Relaxed point defects in CuHg2BSe4 (I-4)

Each is one defect in a periodic cell, named by the atoms that it adds and removes. Nearby atoms may have rearranged, and its site needn't be the most stable one. Unless it was free, the lattice is the bulk crystal's, which may come from another functional.

One interstitial B atom (B7Cu6Hg12Se24, charge +1), loosely relaxed in r2SCAN:
49
Lattice="2.8876 -8.6629 -5.3832 2.8876 8.6629 -5.3832 8.6629 -2.8876 5.3832" pbc="T T T"
Hg 5.775 -2.744 -8.222
Hg 5.825 2.84 -7.909
Se 10.147 -1.011 -7.096
Se 3.94 -1.256 -6.815
Se 7.681 1.19 -6.781
Se 3.874 4.429 -6.723
Cu 9.133 -2.837 -5.771
Hg 5.872 -5.328 -5.509
Hg 5.73 -0.069 -5.259
Cu 8.711 2.879 -5.317
Cu 2.946 -2.783 -5.244
Cu 2.842 2.847 -5.186
Se 6.539 3.328 -4.362
Se 6.992 -7.438 -4.1
Se 10.277 -3.857 -3.954
Se 7.163 -1.927 -4.008
Se 4.585 7.625 -3.981
Se 4.471 -3.909 -3.808
Se 12.897 -1.844 -3.85
Se 10.2 1.797 -3.831
Se 4.227 1.564 -3.724
Hg 8.665 -5.722 -2.855
B 5.858 -8.539 -2.772
B 5.832 -2.837 -2.654
Hg 8.519 -0.049 -2.667
B 11.546 -2.834 -2.631
B 5.648 2.652 -2.641
B 11.468 2.859 -2.553
Hg 2.378 0.139 -2.523
Se 4.867 4.276 -1.603
Se 10.401 4.264 -1.552
Se 4.816 -1.471 -1.507
Se 10.419 -7.119 -1.355
Se 6.83 -4.22 -1.447
Se 10.47 -1.537 -1.399
Se 6.783 1.501 -1.302
Se 0.945 1.896 -1.122
Hg 2.833 -2.681 -0.393
Hg 8.822 -3.145 -0.178
Hg 8.681 2.986 -0.099
Cu 11.517 5.68 0.008
Hg 8.873 -8.538 0.271
Cu 5.78 -0.165 0.377
Se 9.919 1.183 1.541
Se 9.936 -4.763 1.603
Hg 5.229 -3.452 1.626
Se 7.562 -1.038 1.728
B 5.705 -1.442 2.156
B 8.668 0.273 2.919

One interstitial B atom (B7Cu6Hg12Se24, charge +3), relaxed in HSE06:
49
Lattice="2.8876 -8.6629 -5.3832 2.8876 8.6629 -5.3832 8.6629 -2.8876 5.3832" pbc="T T T"
Cu 5.75 -0.059 -10.699
Hg 5.991 -2.416 -7.819
Se 7.554 1.312 -6.924
Se 3.931 -1.28 -6.78
Se 9.732 -1.161 -6.797
Se 3.827 4.52 -6.821
Cu 2.923 -2.959 -5.356
Cu 8.662 -2.836 -5.404
Hg 5.77 0.152 -5.402
Hg 5.766 -5.729 -5.281
Hg 11.597 0.025 -5.288
Se 6.918 3.865 -4.058
Se 7.005 -1.772 -4.002
Se 10.2 1.829 -3.951
Se 4.635 7.612 -4.02
Se 7.1 -7.523 -3.894
Se 4.508 -3.943 -3.867
Se 10.224 -3.937 -3.881
Se 12.842 -1.838 -3.905
Se 4.334 1.795 -3.896
B 5.303 3.293 -3.112
Hg 8.851 -0.238 -2.908
B 5.793 -8.6 -2.715
Hg 8.755 -5.84 -2.687
Hg 2.794 -5.705 -2.724
B 11.589 -2.895 -2.679
B 5.815 -2.843 -2.686
B 11.493 2.895 -2.731
Hg 8.177 5.656 -2.618
Hg 2.755 -0.091 -2.534
Se 10.498 4.396 -1.695
Se 6.855 -4.161 -1.503
Se 4.757 -1.546 -1.471
Se 4.614 4.223 -1.521
Se 10.505 -7.453 -1.379
Se 10.531 -1.658 -1.439
Se 1.135 1.58 -1.301
Se 7.342 1.241 -1.082
Hg 2.882 -2.864 -0.251
Hg 8.802 -3.143 -0.167
Hg 8.671 3.404 -0.237
Cu 5.808 -5.808 -0.119
Cu 11.447 0.026 0.032
Cu 5.697 -0.137 0.201
B 8.168 0.372 0.429
Se 9.712 1.044 1.448
Se 9.98 -4.778 1.47
Se 7.56 -1.196 1.5
B 8.725 -0.096 2.884

One interstitial B atom (B7Cu6Hg12Se24, charge +1), relaxed in HSE06:
49
Lattice="2.8876 -8.6629 -5.3832 2.8876 8.6629 -5.3832 8.6629 -2.8876 5.3832" pbc="T T T"
Hg 5.778 -2.759 -8.22
Hg 5.832 2.825 -7.912
Se 10.148 -0.97 -7.094
Se 3.959 -1.24 -6.842
Se 7.651 1.18 -6.787
Se 3.906 4.439 -6.745
Cu 9.2 -2.873 -5.839
Hg 5.868 -5.35 -5.463
Cu 8.757 2.832 -5.336
Cu 2.947 -2.766 -5.24
Hg 5.731 -0.097 -5.249
Cu 2.842 2.844 -5.194
Se 6.567 3.35 -4.346
Se 6.978 -7.428 -4.082
Se 7.13 -1.92 -3.973
Se 4.589 7.615 -3.971
Se 10.27 -3.873 -3.942
Se 12.878 -1.826 -3.855
Se 4.476 -3.92 -3.792
Se 10.231 1.767 -3.809
Se 4.266 1.559 -3.739
B 5.841 -8.54 -2.777
Hg 8.632 -5.721 -2.83
Hg 8.514 -0.064 -2.663
B 5.812 -2.829 -2.641
B 11.541 -2.834 -2.645
B 5.652 2.657 -2.648
B 11.476 2.851 -2.556
Hg 2.403 0.173 -2.548
Se 4.835 4.245 -1.606
Se 10.39 4.23 -1.565
Se 4.79 -1.478 -1.504
Se 10.409 -7.114 -1.366
Se 6.833 -4.193 -1.447
Se 10.456 -1.563 -1.41
Se 6.795 1.513 -1.325
Se 0.96 1.917 -1.152
Hg 2.83 -2.686 -0.367
Hg 8.818 -3.158 -0.17
Hg 8.664 2.991 -0.091
Cu 11.504 5.67 -0.011
Hg 8.89 -8.52 0.266
Cu 5.798 -0.145 0.357
Se 9.899 1.198 1.536
Se 9.92 -4.732 1.621
Hg 5.196 -3.417 1.637
Se 7.556 -1.033 1.751
B 5.715 -1.438 2.196
B 8.659 0.289 2.913

One interstitial Hg atom (B6Cu6Hg13Se24), loosely relaxed in r2SCAN:
49
Lattice="2.8876 -8.6629 -5.3832 2.8876 8.6629 -5.3832 8.6629 -2.8876 5.3832" pbc="T T T"
Hg 5.787 -2.997 -8.121
B 8.566 -0.147 -8.144
Se 9.69 -1.382 -6.915
Se 4.104 -1.174 -6.903
Se 7.54 1.207 -6.924
Se 3.998 4.511 -6.877
Cu 3.014 -2.775 -5.487
Hg 5.788 -5.775 -5.398
Cu 2.968 2.898 -5.417
Cu 8.689 -2.924 -5.34
Cu 8.592 2.702 -5.349
Hg 5.874 -0.04 -5.245
Se 10.625 -3.727 -4.187
Se 6.897 -7.819 -4.075
Se 4.591 -3.852 -3.953
Se 13.025 -1.671 -4.043
Se 10.322 1.79 -3.961
Se 4.581 1.88 -3.985
Se 4.41 7.437 -3.98
Se 7.094 3.927 -3.916
Se 7.171 -1.856 -3.835
Hg 2.952 -5.63 -2.854
B 11.785 -2.725 -2.802
Hg 2.948 0.023 -2.755
Hg 8.668 0.082 -2.696
B 5.809 2.902 -2.661
B 5.753 -2.768 -2.609
Hg 9.912 -5.336 -2.257
Hg 7.417 -6.161 -2.063
Se 10.622 -1.522 -1.561
Se 4.68 -1.433 -1.485
Se 1.205 1.471 -1.508
Se 10.543 4.177 -1.535
Se 6.84 1.606 -1.403
Se 4.755 4.159 -1.411
Se 10.849 -7.689 -1.21
Se 6.495 -3.795 -1.036
Hg 8.59 -8.684 -0.183
Hg 8.864 -2.927 -0.202
Hg 2.978 -2.917 -0.07
Cu 0.065 -0.042 -0.058
Hg 8.799 2.805 -0.103
Cu 5.871 -0.034 0.088
Se 10.009 -4.74 1.368
Se 7.521 -1.103 1.408
Se 10.022 0.996 1.43
Hg 5.857 -2.872 2.532
B 8.741 -5.757 2.643
B 8.808 -0.114 2.7

One interstitial Hg atom (B6Cu6Hg13Se24, charge +1, atomic moments summing to 0.7 μB), loosely relaxed in r2SCAN:
49
Lattice="2.8876 -8.6629 -5.3832 2.8876 8.6629 -5.3832 8.6629 -2.8876 5.3832" pbc="T T T"
Hg 5.79 -2.964 -8.091
B 8.586 -0.137 -8.119
Se 9.689 -1.399 -6.903
Se 4.089 -1.165 -6.872
Se 7.546 1.209 -6.926
Se 3.993 4.512 -6.883
Cu 3.056 -2.827 -5.496
Hg 5.783 -5.8 -5.446
Hg 11.38 -0.074 -5.431
Cu 8.593 2.722 -5.413
Cu 2.951 2.921 -5.409
Cu 8.668 -2.917 -5.334
Hg 5.874 -0.014 -5.238
Se 10.538 -3.768 -4.11
Se 6.958 -7.802 -4.027
Se 12.994 -1.71 -4.014
Se 4.555 1.886 -3.98
Se 10.31 1.851 -3.986
Se 4.439 7.452 -3.969
Se 4.612 -3.876 -3.943
Se 7.09 3.917 -3.928
Se 7.165 -1.828 -3.834
Hg 2.954 0.014 -2.862
Hg 2.939 -5.645 -2.839
B 11.741 -2.741 -2.762
Hg 8.678 0.114 -2.703
B 5.802 2.907 -2.655
B 5.759 -2.745 -2.614
Hg 10.042 -5.596 -2.411
Hg 7.385 -5.965 -2.253
Se 10.611 -1.493 -1.554
Se 4.658 -1.435 -1.49
Se 1.216 1.436 -1.515
Se 10.565 4.207 -1.537
Se 6.838 1.615 -1.403
Se 4.753 4.167 -1.407
Se 10.801 -7.73 -1.166
Se 6.592 -3.801 -1.072
Hg 2.965 -2.924 -0.063
Hg 8.926 -2.849 -0.093
Hg 8.812 2.821 -0.141
Cu 0.071 -0.046 -0.023
Cu 5.869 -0.051 0.051
Se 10.036 -4.762 1.345
Se 7.499 -1.096 1.429
Se 10.009 1.019 1.461
Hg 5.83 -2.89 2.536
B 8.747 -5.747 2.646
B 8.814 -0.126 2.717

One interstitial Hg atom (B6Cu6Hg13Se24, charge +2), loosely relaxed in HSE06:
49
Lattice="2.8876 -8.6629 -5.3832 2.8876 8.6629 -5.3832 8.6629 -2.8876 5.3832" pbc="T T T"
Hg 5.783 -2.971 -8.101
B 8.581 -0.155 -8.091
Se 9.702 -1.411 -6.901
Se 4.063 -1.203 -6.881
Se 7.546 1.2 -6.92
Se 3.992 4.508 -6.887
Hg 5.746 -5.817 -5.534
Cu 3.054 -2.916 -5.49
Cu 8.58 2.776 -5.409
Cu 2.921 2.934 -5.395
Cu 2.931 8.622 -5.376
Cu 8.614 -2.933 -5.348
Hg 11.287 -0.13 -5.303
Hg 5.833 -0.008 -5.289
Se 10.516 -3.795 -4.09
Se 6.957 -7.809 -4.011
Se 12.956 -1.711 -3.983
Se 4.536 1.85 -3.964
Se 10.292 1.852 -3.965
Se 4.612 -3.955 -3.931
Se 7.109 -1.808 -3.87
Se 7.056 3.937 -3.934
Se 4.445 7.451 -3.946
Hg 2.959 -0.016 -2.873
Hg 2.92 -5.665 -2.777
B 11.717 -2.763 -2.735
Hg 8.66 0.07 -2.713
B 5.788 2.892 -2.676
Hg 10.209 -5.735 -2.606
B 5.758 -2.78 -2.65
Hg 7.219 -5.889 -2.475
Se 10.576 -1.513 -1.554
Se 10.564 4.194 -1.558
Se 4.655 -1.514 -1.487
Se 1.174 1.44 -1.529
Se 6.846 1.607 -1.441
Se 4.715 4.134 -1.438
Se 10.646 -7.747 -1.236
Se 6.716 -3.851 -1.166
Hg 8.829 2.801 -0.243
Hg 2.927 -2.923 -0.054
Hg 8.983 -2.831 0.001
Cu 5.88 -0.061 0.023
Se 10.053 -4.78 1.361
Se 7.485 -1.152 1.425
Se 9.952 1.04 1.466
B 8.745 -5.766 2.638
Hg 5.816 -2.923 2.559
B 8.771 -0.139 2.697

One interstitial Hg atom (B6Cu6Hg13Se24, charge +1, atomic moments summing to 0.6 μB), relaxed in HSE06:
49
Lattice="2.8876 -8.6629 -5.3832 2.8876 8.6629 -5.3832 8.6629 -2.8876 5.3832" pbc="T T T"
Hg 5.789 -2.973 -8.095
B 8.579 -0.146 -8.11
Se 9.715 -1.383 -6.909
Se 4.098 -1.171 -6.883
Se 7.545 1.203 -6.927
Se 4.008 4.528 -6.903
Hg 5.786 -5.8 -5.46
Cu 3.071 -2.828 -5.461
Hg 11.405 -0.065 -5.441
Cu 8.576 2.738 -5.378
Cu 2.954 2.934 -5.405
Cu 8.667 -2.917 -5.324
Hg 5.871 -0.008 -5.268
Se 10.587 -3.771 -4.103
Se 6.916 -7.792 -4.016
Se 12.984 -1.682 -3.996
Se 10.323 1.825 -3.981
Se 4.574 1.868 -3.964
Se 4.623 -3.907 -3.926
Se 7.072 3.951 -3.922
Se 4.44 7.441 -3.948
Se 7.136 -1.808 -3.835
Hg 2.943 -5.644 -2.823
B 11.754 -2.739 -2.752
Hg 2.956 0.007 -2.843
Hg 8.682 0.098 -2.707
B 5.805 2.91 -2.662
B 5.756 -2.757 -2.618
Hg 10.066 -5.612 -2.431
Hg 7.362 -5.956 -2.272
Se 10.591 -1.514 -1.556
Se 10.554 4.182 -1.559
Se 4.654 -1.467 -1.482
Se 1.215 1.459 -1.517
Se 6.867 1.627 -1.425
Se 4.735 4.152 -1.419
Se 10.792 -7.732 -1.188
Se 6.597 -3.804 -1.086
Hg 8.823 2.818 -0.155
Hg 2.949 -2.912 -0.061
Hg 8.906 -2.848 -0.097
Cu 0.053 -0.042 -0.017
Cu 5.872 -0.023 0.065
Se 10.021 -4.737 1.344
Se 7.509 -1.117 1.438
Se 9.989 1.035 1.464
Hg 5.842 -2.896 2.55
B 8.748 -5.753 2.624
B 8.808 -0.126 2.708

One interstitial Hg atom (B6Cu6Hg13Se24), loosely relaxed in HSE06:
49
Lattice="2.8876 -8.6629 -5.3832 2.8876 8.6629 -5.3832 8.6629 -2.8876 5.3832" pbc="T T T"
Hg 5.783 -3.011 -8.108
B 8.575 -0.149 -8.138
Se 9.718 -1.369 -6.92
Se 4.116 -1.161 -6.906
Se 7.54 1.188 -6.93
Se 4.012 4.526 -6.902
Cu 3.027 -2.777 -5.459
Hg 5.793 -5.775 -5.407
Cu 2.976 2.892 -5.431
Cu 8.686 -2.913 -5.322
Hg 5.873 -0.027 -5.262
Cu 8.576 2.704 -5.334
Se 10.646 -3.748 -4.168
Se 6.874 -7.804 -4.065
Se 13.005 -1.656 -4.02
Se 10.346 1.779 -3.975
Se 4.591 1.863 -3.964
Se 4.606 -3.869 -3.939
Se 7.071 3.951 -3.915
Se 4.416 7.421 -3.945
Se 7.143 -1.825 -3.82
Hg 2.956 -5.633 -2.844
B 11.779 -2.733 -2.794
Hg 2.946 0.02 -2.754
Hg 8.697 0.075 -2.712
B 5.811 2.902 -2.662
B 5.74 -2.758 -2.606
Hg 9.905 -5.377 -2.287
Hg 7.422 -6.128 -2.087
Se 10.597 -1.551 -1.565
Se 10.528 4.159 -1.556
Se 4.655 -1.445 -1.484
Se 1.216 1.481 -1.517
Se 6.874 1.617 -1.428
Se 4.752 4.143 -1.406
Se 10.848 -7.698 -1.228
Se 6.497 -3.781 -1.047
Hg 8.616 -8.679 -0.195
Hg 8.837 -2.927 -0.196
Hg 2.955 -2.91 -0.065
Hg 8.805 2.8 -0.106
Cu 0.048 -0.049 -0.046
Cu 5.877 -0.009 0.089
Se 9.992 -4.714 1.36
Se 7.529 -1.114 1.424
Se 10.015 1.006 1.432
Hg 5.858 -2.879 2.54
B 8.74 -5.757 2.624
B 8.817 -0.117 2.695

One Hg vacancy (B6Cu6Hg11Se24), loosely relaxed in r2SCAN:
47
Lattice="2.8876 -8.6629 -5.3832 2.8876 8.6629 -5.3832 8.6629 -2.8876 5.3832" pbc="T T T"
Se 7.304 -1.034 -9.223
B 8.641 0.038 -7.977
Hg 5.683 -2.855 -7.833
Hg 5.743 2.609 -7.525
Se 9.74 -1.303 -6.779
Se 3.954 4.543 -6.804
Se 7.596 1.069 -6.55
Se 4.937 -1.371 -5.771
Hg 5.733 -5.783 -5.366
Cu 8.53 -2.869 -5.353
Cu 3.308 -2.991 -5.318
Cu 2.959 2.858 -5.338
Se 6.702 -1.855 -4.145
Se 4.741 1.787 -4.145
Se 10.181 -3.922 -3.952
Se 10.382 1.914 -4.018
Se 7.099 4 -3.954
Se 7.043 -7.646 -3.909
Se 12.833 -1.807 -3.918
Se 4.377 -4.272 -3.656
B 11.184 -2.455 -3.099
Hg 3.118 0.127 -2.957
B 5.765 2.924 -2.757
B 5.674 -2.987 -2.717
Hg 8.558 -5.866 -2.594
Hg 8.761 0.373 -2.533
Se 4.697 -1.628 -1.474
Se 10.427 -1.532 -1.511
Se 1.123 1.603 -1.541
Se 10.557 4.275 -1.55
Se 10.652 -7.216 -1.45
Se 6.874 -4.124 -1.449
Se 6.799 1.651 -1.418
Se 4.733 4.128 -1.444
Hg 8.753 -8.562 -0.153
Cu 5.769 -5.793 -0.062
Hg 8.761 3.002 -0.074
Hg 2.838 -2.758 0.05
Cu 0.062 0.039 -0.034
Cu 5.742 -0.036 -0.015
Hg 8.664 -2.93 0.126
Se 10.12 -4.695 1.41
Se 7.433 -0.957 1.42
Se 10.031 1.166 1.446
Hg 5.752 -2.789 2.603
B 8.774 -5.704 2.657
B 8.75 0.086 2.694

One Hg vacancy (B6Cu6Hg11Se24, charge +2), loosely relaxed in r2SCAN:
47
Lattice="2.8876 -8.6629 -5.3832 2.8876 8.6629 -5.3832 8.6629 -2.8876 5.3832" pbc="T T T"
Se 7.392 -0.985 -9.312
Hg 6.061 -2.95 -8.243
B 8.665 0.056 -7.958
Hg 5.864 2.789 -7.856
Se 9.755 -1.278 -6.756
Se 3.892 4.422 -6.779
Se 7.612 -4.485 -6.65
Se 3.919 -0.948 -6.621
Se 7.496 1.082 -6.629
Cu 2.879 -8.599 -5.365
Cu 2.974 -2.816 -5.44
Cu 8.576 2.791 -5.385
Hg 5.626 -5.856 -5.199
Cu 8.643 -2.785 -5.242
Se 4.333 0.858 -5.012
Se 6.818 -1.777 -4.077
Se 10.241 1.813 -3.95
Se 4.404 -3.956 -3.872
Se 10.301 -3.968 -3.898
Se 12.841 -1.786 -3.886
Se 7.078 -7.582 -3.825
Se 7.051 3.999 -3.849
Hg 8.347 0.093 -3.105
Hg 2.939 0.01 -2.913
B 5.755 -2.857 -2.691
B 11.533 2.869 -2.666
Hg 8.646 -5.694 -2.646
B 11.456 -2.783 -2.646
B 6.177 3.277 -2.25
Se 10.189 -1.497 -1.672
Se 10.608 -7.331 -1.478
Se 4.7 -1.529 -1.454
Se 1.165 1.533 -1.511
Se 10.496 4.222 -1.465
Se 6.753 -4.183 -1.417
Se 6.856 1.645 -1.374
Hg 2.843 -2.831 -0.082
Cu 11.439 -0.294 -0.094
Hg 8.781 -8.612 0.015
Hg 8.67 -2.972 -0.024
Cu 5.732 0.004 0.079
Hg 8.851 2.875 0.07
Se 9.921 -4.794 1.436
Se 7.473 -1.009 1.393
Se 10.135 1.016 1.486
Hg 5.848 -2.715 2.715
B 8.758 0.007 2.695

One Hg vacancy (B6Cu6Hg11Se24, charge +1, atomic moments summing to 0.8 μB), loosely relaxed in r2SCAN:
47
Lattice="2.8876 -8.6629 -5.3832 2.8876 8.6629 -5.3832 8.6629 -2.8876 5.3832" pbc="T T T"
Se 7.386 -0.989 -9.304
Hg 6.057 -2.949 -8.228
B 8.659 0.054 -7.94
Hg 5.858 2.787 -7.865
Se 3.886 4.435 -6.785
Se 9.745 -1.271 -6.743
Se 7.609 -4.5 -6.641
Se 3.933 -0.932 -6.617
Se 7.474 1.082 -6.636
Cu 2.993 -2.795 -5.458
Cu 14.412 -2.835 -5.354
Cu 8.546 2.805 -5.395
Hg 5.615 -5.851 -5.158
Cu 8.641 -2.807 -5.223
Se 4.346 0.868 -4.993
Se 6.804 -1.78 -4.098
Se 10.226 1.837 -3.96
Se 10.315 -3.984 -3.897
Se 4.392 -3.943 -3.864
Se 12.826 -1.776 -3.889
Se 7.072 -7.595 -3.823
Se 7.032 4.003 -3.842
Hg 8.337 0.095 -3.162
Hg 2.891 0.043 -2.941
Hg 8.613 -5.68 -2.66
B 5.754 -2.846 -2.686
B 11.522 2.875 -2.664
B 11.451 -2.775 -2.637
B 6.168 3.264 -2.239
Se 10.188 -1.478 -1.683
Se 10.609 -7.309 -1.487
Se 4.688 -1.515 -1.469
Se 1.151 1.539 -1.49
Se 10.488 4.224 -1.465
Se 6.738 -4.165 -1.41
Se 6.864 1.631 -1.38
Hg 2.841 -2.819 -0.098
Cu 11.448 -0.303 -0.076
Hg 8.781 -8.588 0.013
Hg 8.684 -2.952 -0.036
Cu 5.73 -0.005 0.075
Hg 8.85 2.854 0.071
Se 9.915 -4.799 1.427
Se 7.473 -1.01 1.4
Se 10.138 1.011 1.497
Hg 5.828 -2.707 2.723
B 8.756 0.005 2.712

One Hg vacancy (B6Cu6Hg11Se24, charge +2), relaxed in HSE06:
47
Lattice="2.8876 -8.6629 -5.3832 2.8876 8.6629 -5.3832 8.6629 -2.8876 5.3832" pbc="T T T"
Cu 5.783 -0.033 -10.724
Hg 5.865 -2.845 -8.214
Se 5.663 2.445 -7.829
Se 3.889 4.502 -6.991
Se 7.503 1.04 -6.868
Se 4.011 -1.295 -6.847
Se 9.72 -1.277 -6.823
Hg 5.92 -6.123 -5.662
Cu 8.439 2.792 -5.462
Hg 5.774 5.545 -5.515
Cu 8.676 -2.928 -5.338
Hg 5.628 -0.104 -5.15
Se 4.607 7.525 -4.057
Se 10.404 -3.891 -3.972
Se 10.266 1.92 -4.02
Se 4.493 1.898 -3.949
Se 7.073 3.975 -3.88
Se 7.092 -7.52 -3.842
Se 7.144 -1.788 -3.833
Se 12.908 -1.783 -3.818
B 5.804 -8.714 -2.766
Hg 2.879 0.134 -2.822
Hg 8.775 -5.588 -2.653
Hg 8.788 0.165 -2.651
B 5.795 2.916 -2.672
B 11.59 -2.869 -2.616
B 6.184 -2.532 -2.298
Se 10.412 -7.42 -1.519
Se 4.679 -1.598 -1.466
Se 10.466 -1.598 -1.456
Se 0.979 1.602 -1.485
Se 6.83 1.592 -1.466
Se 6.839 -4.168 -1.422
Se 4.696 4.179 -1.441
Se 10.455 4.178 -1.444
Cu 11.169 -5.585 -0.327
Cu 11.527 0.066 -0.059
Hg 8.621 -8.599 -0.012
Cu 5.702 0.042 0.03
Hg 8.643 2.823 -0.02
Hg 8.732 -2.862 0.103
Se 7.39 -1.03 1.408
Se 10.008 -4.671 1.494
Se 9.975 1.115 1.465
B 8.67 0.037 2.639
B 8.633 -5.702 2.664
Hg 5.834 -2.818 2.795

One Hg vacancy (B6Cu6Hg11Se24), relaxed in HSE06:
47
Lattice="2.8876 -8.6629 -5.3832 2.8876 8.6629 -5.3832 8.6629 -2.8876 5.3832" pbc="T T T"
Hg 5.854 -2.905 -8.121
Se 7.701 1.414 -7.008
Se 3.899 4.412 -7.03
Se 3.919 -1.362 -6.856
Se 7.451 -4.592 -6.711
Se 9.691 -1.212 -6.726
Hg 5.644 0.151 -5.552
Cu 8.593 -2.922 -5.366
Hg 5.563 5.515 -5.432
Cu 14.348 -2.862 -5.299
Cu 8.599 3 -5.302
Hg 11.696 -0.164 -5.15
Hg 5.57 -5.797 -5.119
Se 7.129 -7.706 -3.995
Se 10.228 -4.025 -3.966
Se 4.492 1.903 -3.969
Se 10.312 1.88 -4.019
Se 4.544 7.567 -3.969
Se 7.012 -1.705 -3.938
Se 7.004 4.039 -3.796
Se 12.881 -1.863 -3.675
Se 3.963 -5.567 -3.066
Hg 8.631 -5.82 -2.851
B 5.864 -8.705 -2.744
B 11.496 -2.964 -2.714
Hg 8.781 0.114 -2.737
Hg 2.931 0.175 -2.694
B 5.741 2.892 -2.628
B 11.502 2.911 -2.649
Hg 8.658 5.903 -2.572
B 6.141 -2.487 -2.349
Se 10.351 -7.507 -1.506
Se 6.875 -4.097 -1.464
Se 4.603 -1.664 -1.467
Se 10.406 -1.668 -1.498
Se 1.036 1.58 -1.466
Se 6.836 1.572 -1.479
Se 10.427 4.202 -1.445
Cu 11.109 -5.687 -0.27
Cu 5.81 -0.112 -0.066
Cu 11.469 0.042 -0.102
Hg 8.668 2.84 -0.031
Hg 8.786 -2.992 0.085
Se 7.421 -1.131 1.412
Se 9.934 1.069 1.467
Se 10.031 -4.715 1.584
B 8.656 -0.034 2.675

One Hg vacancy (B6Cu6Hg11Se24, charge -2), relaxed in HSE06:
47
Lattice="2.8876 -8.6629 -5.3832 2.8876 8.6629 -5.3832 8.6629 -2.8876 5.3832" pbc="T T T"
Cu 5.737 0.005 -10.664
Hg 5.815 -2.832 -8.078
Se 7.58 1.348 -7.071
Se 3.947 4.434 -7.031
Se 3.942 -1.306 -6.803
Se 9.794 -1.247 -6.785
Hg 5.85 0.147 -5.591
Hg 5.683 5.627 -5.551
Cu 8.612 2.824 -5.464
Cu 8.649 -2.902 -5.395
Cu 2.934 -2.942 -5.29
Hg 5.622 -5.669 -5.238
Hg 11.726 -0.109 -5.207
Se 7.062 -7.593 -3.961
Se 7.03 -1.753 -3.991
Se 4.503 1.807 -3.958
Se 10.283 1.838 -3.987
Se 4.59 7.541 -3.963
Se 10.25 -4.004 -3.919
Se 7.041 3.96 -3.946
Se 4.431 -3.971 -3.723
Se 12.919 -1.821 -3.706
Hg 8.692 -0.013 -2.846
B 5.826 -8.672 -2.663
Hg 8.626 -5.792 -2.722
B 11.552 -2.925 -2.694
B 5.787 -2.831 -2.725
Hg 2.91 0.007 -2.698
B 5.769 2.893 -2.701
B 11.515 2.909 -2.657
Hg 8.609 5.777 -2.626
Se 6.85 -4.12 -1.467
Se 10.464 -1.624 -1.479
Se 6.867 1.603 -1.502
Se 10.47 -7.391 -1.439
Se 4.71 -1.601 -1.442
Se 1.082 1.606 -1.434
Se 4.668 4.122 -1.445
Se 10.441 4.199 -1.442
Cu 11.575 0.058 -0.057
Hg 8.663 -2.875 -0.016
Cu 5.815 0.003 0.004
Hg 8.659 2.851 0.002
Se 9.914 -4.674 1.472
Se 7.403 -1.078 1.482
Se 9.964 1.076 1.483
B 8.674 0.006 2.727

One Hg vacancy (B6Cu6Hg11Se24, charge -1, atomic moments summing to 0.8 μB), loosely relaxed in HSE06:
47
Lattice="2.8876 -8.6629 -5.3832 2.8876 8.6629 -5.3832 8.6629 -2.8876 5.3832" pbc="T T T"
Cu 5.734 0.011 -10.66
Hg 5.805 -2.858 -8.07
Se 7.591 1.346 -7.052
Se 3.937 4.427 -7.033
Se 3.941 -1.324 -6.803
Se 9.775 -1.25 -6.796
Hg 5.845 0.144 -5.599
Hg 5.673 5.613 -5.569
Cu 8.647 -2.901 -5.392
Cu 8.605 2.824 -5.44
Hg 5.635 -5.669 -5.274
Cu 2.925 -2.97 -5.285
Hg 11.725 -0.132 -5.244
Se 7.065 -7.598 -3.964
Se 7.017 -1.764 -4.001
Se 4.498 1.799 -3.976
Se 10.271 1.814 -3.996
Se 4.569 7.53 -3.965
Se 10.252 -4.011 -3.941
Se 7.037 3.964 -3.936
Se 4.425 -3.995 -3.718
Se 12.916 -1.821 -3.696
Hg 8.674 -0.03 -2.831
B 5.814 -8.669 -2.689
Hg 8.611 -5.783 -2.72
B 11.544 -2.941 -2.709
B 5.773 -2.826 -2.737
Hg 2.914 0.022 -2.692
B 5.763 2.878 -2.717
B 11.514 2.899 -2.684
Hg 8.614 5.785 -2.615
Se 10.467 -7.395 -1.454
Se 6.833 -4.13 -1.471
Se 10.472 -1.623 -1.489
Se 6.868 1.591 -1.51
Se 4.678 4.126 -1.454
Se 10.449 4.198 -1.451
Se 4.698 -1.594 -1.444
Se 1.068 1.606 -1.444
Cu 11.575 0.055 -0.056
Hg 8.674 -2.881 -0.042
Cu 5.816 0 0.005
Hg 8.652 2.84 -0.017
Se 9.919 -4.679 1.471
Se 7.399 -1.089 1.468
Se 9.962 1.073 1.466
B 8.672 0.004 2.695
